Relaxed structures: P-3m1 PtSe2(0001) on P6/mmm TiB2(10-12)

8 cells of PtSe2(0001) on 5 of TiB2(10-12), with [1-100] along [10-1-1]; the film is strained by +1.4% and −4.8% in the plane and +3.1% along its normal. The learned potential PET-MAD placed the film on the substrate, for up to three pairs of terminations. DFT then relaxed up to 6 Å on each side of the interface, with the rest of the substrate held and the rest of the film rigid, and the same atoms of each slab alone.

The interface (80 B, 24 Pt, 48 Se and 40 Ti atoms), relaxed in r2SCAN+rVV10:
192
Lattice="0 6.1514 0 -15.1321 0 0 0 0 40.32" pbc="T T F"
B -12.104 4.304 7.436
B -9.078 4.304 7.436
B -6.052 4.304 7.436
B -3.025 4.304 7.436
B 0.001 4.304 7.436
B -13.618 5.074 7.723
B -10.592 5.074 7.723
B -7.565 5.074 7.723
B -4.539 5.074 7.723
B -1.512 5.074 7.723
Ti -13.619 2.868 8.14
Ti -10.592 2.868 8.14
Ti -7.566 2.868 8.14
Ti -4.54 2.868 8.14
Ti -1.513 2.868 8.14
B -13.619 0.475 8.546
B -10.592 0.475 8.546
B -7.566 0.475 8.546
B -4.539 0.475 8.546
B -1.513 0.475 8.546
B -12.106 1.223 8.978
B -9.08 1.223 8.978
B -6.053 1.223 8.978
B -3.027 1.223 8.978
B -0.001 1.223 8.978
Ti -12.106 5.091 9.535
Ti -9.08 5.091 9.535
Ti -6.053 5.091 9.535
Ti -3.027 5.091 9.535
Ti 0 5.091 9.535
B -12.106 2.712 9.966
B -9.079 2.712 9.966
B -6.053 2.712 9.966
B -3.027 2.712 9.966
B 0 2.712 9.966
B -13.62 3.469 10.418
B -10.593 3.469 10.418
B -7.567 3.469 10.418
B -4.54 3.469 10.418
B -1.514 3.469 10.418
Ti -13.619 1.142 10.868
Ti -10.593 1.142 10.868
Ti -7.566 1.142 10.868
Ti -4.54 1.142 10.868
Ti -1.514 1.142 10.868
B -13.619 4.961 11.337
B -10.593 4.961 11.337
B -7.566 4.961 11.337
B -4.54 4.961 11.337
B -1.513 4.961 11.337
B -12.106 5.706 11.79
B -9.08 5.706 11.79
B -6.053 5.706 11.79
B -3.027 5.706 11.79
B -0.001 5.706 11.79
Ti -12.106 3.369 12.242
Ti -9.079 3.369 12.242
Ti -6.053 3.369 12.242
Ti -3.026 3.369 12.242
Ti 0 3.369 12.242
B -12.106 1.041 12.698
B -9.077 1.04 12.701
B -6.05 1.042 12.705
B -3.027 1.044 12.709
B -0.004 1.043 12.702
B -13.624 1.787 13.145
B -10.591 1.783 13.136
B -7.561 1.785 13.151
B -4.538 1.788 13.17
B -1.517 1.789 13.166
Ti -13.618 5.603 13.617
Ti -10.59 5.596 13.611
Ti -7.567 5.601 13.627
Ti -4.54 5.61 13.639
Ti -1.517 5.61 13.633
B -13.616 3.273 14.062
B -10.591 3.266 14.066
B -7.57 3.271 14.07
B -4.542 3.281 14.094
B -1.514 3.282 14.088
B -15.129 4.025 14.532
B -12.096 4.013 14.513
B -9.086 4.011 14.524
B -6.058 4.021 14.547
B -3.028 4.03 14.555
Ti -12.097 1.669 14.937
Ti -9.087 1.665 14.942
Ti -15.126 1.704 14.98
Ti -6.063 1.696 14.989
Ti -3.028 1.705 14.998
B -15.126 5.518 15.449
B -12.093 5.497 15.455
B -9.09 5.494 15.476
B -6.061 5.512 15.472
B -3.028 5.517 15.492
B -13.61 0.102 15.896
B -10.591 0.106 15.892
B -7.579 0.092 15.925
B -1.511 0.116 15.941
B -4.544 0.109 15.962
Ti -13.57 3.914 16.294
Ti -7.616 3.902 16.319
Ti -10.596 3.898 16.363
Ti -4.563 3.933 16.387
Ti -1.486 3.942 16.37
B -13.605 1.622 16.817
B -10.591 1.63 16.848
B -7.585 1.612 16.817
B -4.545 1.634 16.835
B -1.509 1.638 16.825
B -12.105 2.348 17.125
B -9.083 2.336 17.139
B -15.109 2.324 17.238
B -6.079 2.308 17.254
B -3.025 2.311 17.288
Ti -15.1 0.09 17.645
Ti -12.087 0.108 17.632
Ti -9.119 0.11 17.7
Ti -6.087 0.078 17.688
Ti -3.013 0.087 17.749
Se -6.301 3.838 18.609
Se -14.866 3.874 18.574
Se -3.017 3.812 18.69
Se -10.752 4.595 19.11
Se -4.733 0.808 19.712
Se -1.069 0.879 19.743
Se -12.397 1.273 19.844
Se -8.424 1.259 19.885
Pt -4.675 3.048 20.743
Pt -1.057 3.097 20.831
Pt -12.366 3.432 21.042
Pt -6.666 0.011 21.143
Pt -14.226 0.108 21.087
Pt -10.438 0.291 21.098
Pt -2.878 6.085 21.124
Pt -8.429 3.261 21.447
Se -4.775 5.01 22.228
Se -0.939 5.091 22.235
Se -2.871 2.3 22.291
Se -14.248 2.492 22.289
Se -6.368 2.343 22.382
Se -10.454 2.401 22.363
Se -12.33 5.43 22.374
Se -8.551 5.389 22.466
Se -12.312 1.446 25.04
Se -8.529 1.446 25.04
Se -4.746 1.446 25.04
Se -0.963 1.446 25.04
Se -14.204 4.522 25.04
Se -10.421 4.522 25.04
Se -6.638 4.522 25.04
Se -2.855 4.522 25.04
Pt -14.204 0.461 26.385
Pt -10.421 0.461 26.385
Pt -6.638 0.461 26.385
Pt -2.855 0.461 26.385
Pt -12.313 3.537 26.385
Pt -8.53 3.537 26.385
Pt -4.747 3.537 26.385
Pt -0.964 3.537 26.385
Se -14.204 2.553 27.729
Se -10.421 2.553 27.729
Se -6.638 2.553 27.729
Se -2.855 2.553 27.729
Se -12.313 5.628 27.729
Se -8.53 5.628 27.729
Se -4.747 5.628 27.729
Se -0.964 5.628 27.729
Se -12.313 1.641 30.482
Se -8.53 1.641 30.482
Se -4.747 1.641 30.482
Se -0.964 1.641 30.482
Se -14.204 4.716 30.482
Se -10.421 4.716 30.482
Se -6.638 4.716 30.482
Se -2.855 4.716 30.482
Pt -14.203 0.663 31.809
Pt -10.42 0.663 31.809
Pt -6.637 0.663 31.809
Pt -2.854 0.663 31.809
Pt -12.312 3.739 31.809
Pt -8.529 3.739 31.809
Pt -4.746 3.739 31.809
Pt -0.963 3.739 31.809
Se -14.204 2.76 33.158
Se -10.421 2.76 33.158
Se -6.638 2.76 33.158
Se -2.855 2.76 33.158
Se -12.312 5.835 33.158
Se -8.53 5.835 33.158
Se -4.746 5.835 33.158
Se -0.963 5.835 33.158

The strained slab of P-3m1 PtSe2(0001) alone (24 Pt and 48 Se atoms), relaxed in r2SCAN+rVV10:
72
Lattice="0 6.1514 0 -15.1321 0 0 0 0 26.88" pbc="T T F"
Se -12.444 1.279 6.669
Se -8.659 1.278 6.67
Se -4.878 1.279 6.669
Se -1.095 1.28 6.669
Se -14.335 4.355 6.668
Se -10.553 4.355 6.668
Se -6.769 4.357 6.67
Se -2.986 4.355 6.67
Pt -14.335 0.299 8.019
Pt -10.552 0.299 8.018
Pt -6.768 0.299 8.018
Pt -2.986 0.3 8.019
Pt -12.444 3.375 8.018
Pt -8.661 3.375 8.018
Pt -4.877 3.375 8.019
Pt -1.094 3.375 8.019
Se -14.336 2.398 9.346
Se -10.553 2.398 9.345
Se -6.769 2.397 9.346
Se -2.986 2.399 9.346
Se -12.444 5.473 9.346
Se -8.661 5.473 9.345
Se -4.878 5.474 9.346
Se -1.096 5.474 9.346
Se -12.445 1.488 12.095
Se -8.662 1.488 12.095
Se -4.879 1.488 12.095
Se -1.096 1.488 12.095
Se -14.337 4.564 12.095
Se -10.554 4.564 12.095
Se -6.771 4.564 12.095
Se -2.988 4.564 12.095
Pt -14.337 0.504 13.439
Pt -10.554 0.504 13.439
Pt -6.771 0.504 13.439
Pt -2.988 0.504 13.439
Pt -12.446 3.58 13.439
Pt -8.663 3.58 13.439
Pt -4.88 3.58 13.439
Pt -1.097 3.58 13.439
Se -14.338 2.595 14.784
Se -10.555 2.595 14.784
Se -6.771 2.595 14.784
Se -2.988 2.595 14.784
Se -12.446 5.671 14.784
Se -8.663 5.671 14.784
Se -4.88 5.671 14.784
Se -1.097 5.671 14.784
Se -12.446 1.683 17.536
Se -8.663 1.683 17.536
Se -4.88 1.683 17.536
Se -1.097 1.683 17.536
Se -14.337 4.759 17.536
Se -10.554 4.759 17.536
Se -6.771 4.759 17.536
Se -2.988 4.759 17.536
Pt -14.336 0.705 18.863
Pt -10.553 0.705 18.863
Pt -6.77 0.705 18.863
Pt -2.987 0.705 18.863
Pt -12.445 3.781 18.863
Pt -8.662 3.781 18.863
Pt -4.879 3.781 18.863
Pt -1.096 3.781 18.863
Se -14.337 2.802 20.212
Se -10.554 2.802 20.212
Se -6.771 2.802 20.212
Se -2.988 2.802 20.212
Se -12.446 5.878 20.212
Se -8.663 5.878 20.212
Se -4.88 5.878 20.212
Se -1.097 5.878 20.212

The interface (80 B, 24 Pt, 48 Se and 40 Ti atoms), relaxed in r2SCAN+rVV10:
192
Lattice="0 6.1514 0 -15.1321 0 0 0 0 40.32" pbc="T T F"
Ti -12.107 0.588 7.372
Ti -9.081 0.588 7.372
Ti -6.054 0.588 7.372
Ti -3.028 0.588 7.372
Ti -0.002 0.588 7.372
B -12.106 4.386 7.809
B -9.079 4.386 7.809
B -6.053 4.386 7.809
B -3.026 4.386 7.809
B 0 4.386 7.809
B -13.618 5.12 8.057
B -10.592 5.12 8.057
B -7.566 5.12 8.057
B -4.539 5.12 8.057
B -1.513 5.12 8.057
Ti -13.62 2.854 8.665
Ti -10.594 2.854 8.665
Ti -7.567 2.854 8.665
Ti -4.541 2.854 8.665
Ti -1.514 2.854 8.665
B -13.619 0.482 9.091
B -10.593 0.482 9.091
B -7.567 0.482 9.091
B -4.54 0.482 9.091
B -1.514 0.482 9.091
B -12.107 1.237 9.548
B -9.08 1.237 9.548
B -6.054 1.237 9.548
B -3.027 1.237 9.548
B -0.001 1.237 9.548
Ti -12.106 5.062 10.052
Ti -9.079 5.062 10.052
Ti -6.053 5.062 10.052
Ti -3.026 5.062 10.052
Ti 0 5.062 10.052
B -12.106 2.721 10.495
B -9.079 2.721 10.495
B -6.053 2.721 10.495
B -3.027 2.721 10.495
B 0 2.721 10.495
B -13.619 3.473 10.931
B -10.593 3.473 10.931
B -7.567 3.473 10.931
B -4.54 3.473 10.931
B -1.514 3.473 10.931
Ti -13.619 1.133 11.391
Ti -10.593 1.133 11.391
Ti -7.566 1.133 11.391
Ti -4.54 1.133 11.391
Ti -1.513 1.133 11.391
B -13.619 4.958 11.858
B -10.592 4.958 11.858
B -7.566 4.958 11.858
B -4.54 4.958 11.858
B -1.513 4.958 11.858
B -12.106 5.7 12.304
B -9.079 5.7 12.304
B -6.053 5.7 12.304
B -3.026 5.7 12.304
B 0 5.7 12.304
Ti -12.106 3.367 12.756
Ti -9.075 3.366 12.767
Ti -6.051 3.366 12.781
Ti -3.029 3.367 12.78
Ti -0.003 3.367 12.765
B -12.105 1.038 13.214
B -9.073 1.035 13.224
B -6.05 1.031 13.237
B -3.031 1.032 13.235
B -0.005 1.035 13.222
B -13.618 1.787 13.657
B -10.591 1.786 13.661
B -7.56 1.781 13.682
B -4.54 1.78 13.694
B -1.52 1.782 13.678
Ti -13.621 5.6 14.13
Ti -10.588 5.601 14.132
Ti -7.557 5.598 14.159
Ti -4.541 5.593 14.172
Ti -1.522 5.6 14.155
B -13.62 3.276 14.59
B -10.59 3.277 14.588
B -7.56 3.275 14.611
B -4.54 3.275 14.626
B -1.518 3.276 14.606
B -12.105 4.042 15.032
B -9.071 4.031 15.05
B -0.006 4.035 15.043
B -6.052 4.019 15.102
B -3.027 4.021 15.097
Ti -15.11 1.654 15.466
Ti -12.111 1.671 15.456
Ti -9.099 1.66 15.479
Ti -6.059 1.658 15.526
Ti -3.018 1.661 15.517
B -15.122 5.519 16.004
B -12.107 5.534 15.965
B -9.087 5.518 16.011
B -6.057 5.507 16.062
B -3.02 5.51 16.054
B -13.61 0.12 16.401
B -10.605 0.118 16.402
B -1.495 0.114 16.443
B -7.581 0.109 16.453
B -4.537 0.104 16.472
Ti -13.639 3.933 16.824
Ti -10.565 3.929 16.817
Ti -7.588 3.916 16.929
Ti -4.537 3.907 16.945
Ti -1.489 3.924 16.917
B -7.604 1.655 17.229
B -4.534 1.651 17.249
B -1.47 1.663 17.212
B -13.609 1.635 17.308
B -10.62 1.637 17.262
B 0 2.429 17.548
B -12.102 2.436 17.568
B -9.092 2.385 17.616
B -6.068 2.317 17.736
B -3.003 2.322 17.722
Se -12.08 4.18 18.897
Se -13.997 1.348 19.477
Se -10.009 1.417 19.469
Se -8.109 4.533 19.503
Se -0.826 4.534 19.471
Se -2.682 1.578 19.642
Se -4.478 4.567 19.572
Se -6.275 1.587 19.67
Pt -12.026 2.369 20.686
Pt -13.968 5.436 20.793
Pt -10.062 5.47 20.778
Pt -8.2 2.493 20.942
Pt -0.722 2.476 20.885
Pt -6.327 5.563 20.938
Pt -2.605 5.556 20.919
Pt -4.466 2.54 21.052
Se -12.016 0.219 21.976
Se -13.848 3.364 22.091
Se -10.227 3.41 22.089
Se -0.734 0.397 22.233
Se -8.192 0.408 22.274
Se -4.462 0.398 22.338
Se -6.372 3.533 22.34
Se -2.529 3.513 22.304
Se -13.923 1.294 24.922
Se -10.14 1.294 24.922
Se -6.357 1.294 24.922
Se -2.574 1.294 24.922
Se -12.031 4.37 24.922
Se -8.248 4.37 24.922
Se -4.465 4.37 24.922
Se -0.682 4.37 24.922
Pt -12.032 2.279 26.267
Pt -8.249 2.279 26.267
Pt -4.466 2.279 26.267
Pt -0.683 2.279 26.267
Pt -13.924 5.354 26.267
Pt -10.14 5.354 26.267
Pt -6.357 5.354 26.267
Pt -2.574 5.354 26.267
Se -12.032 0.187 27.611
Se -8.249 0.187 27.611
Se -4.466 0.187 27.611
Se -0.683 0.187 27.611
Se -13.924 3.263 27.611
Se -10.141 3.263 27.611
Se -6.358 3.263 27.611
Se -2.575 3.263 27.611
Se -13.923 1.099 30.364
Se -10.14 1.099 30.364
Se -6.357 1.099 30.364
Se -2.574 1.099 30.364
Se -12.032 4.175 30.364
Se -8.249 4.175 30.364
Se -4.466 4.175 30.364
Se -0.683 4.175 30.364
Pt -12.031 2.077 31.691
Pt -8.248 2.077 31.691
Pt -4.465 2.077 31.691
Pt -0.682 2.077 31.691
Pt -13.922 5.153 31.691
Pt -10.139 5.153 31.691
Pt -6.356 5.153 31.691
Pt -2.573 5.153 31.691
Se -13.923 3.056 33.04
Se -10.14 3.056 33.04
Se -6.357 3.056 33.04
Se -2.574 3.056 33.04
Se -12.032 6.132 33.04
Se -8.249 6.132 33.04
Se -4.466 6.132 33.04
Se -0.683 6.132 33.04
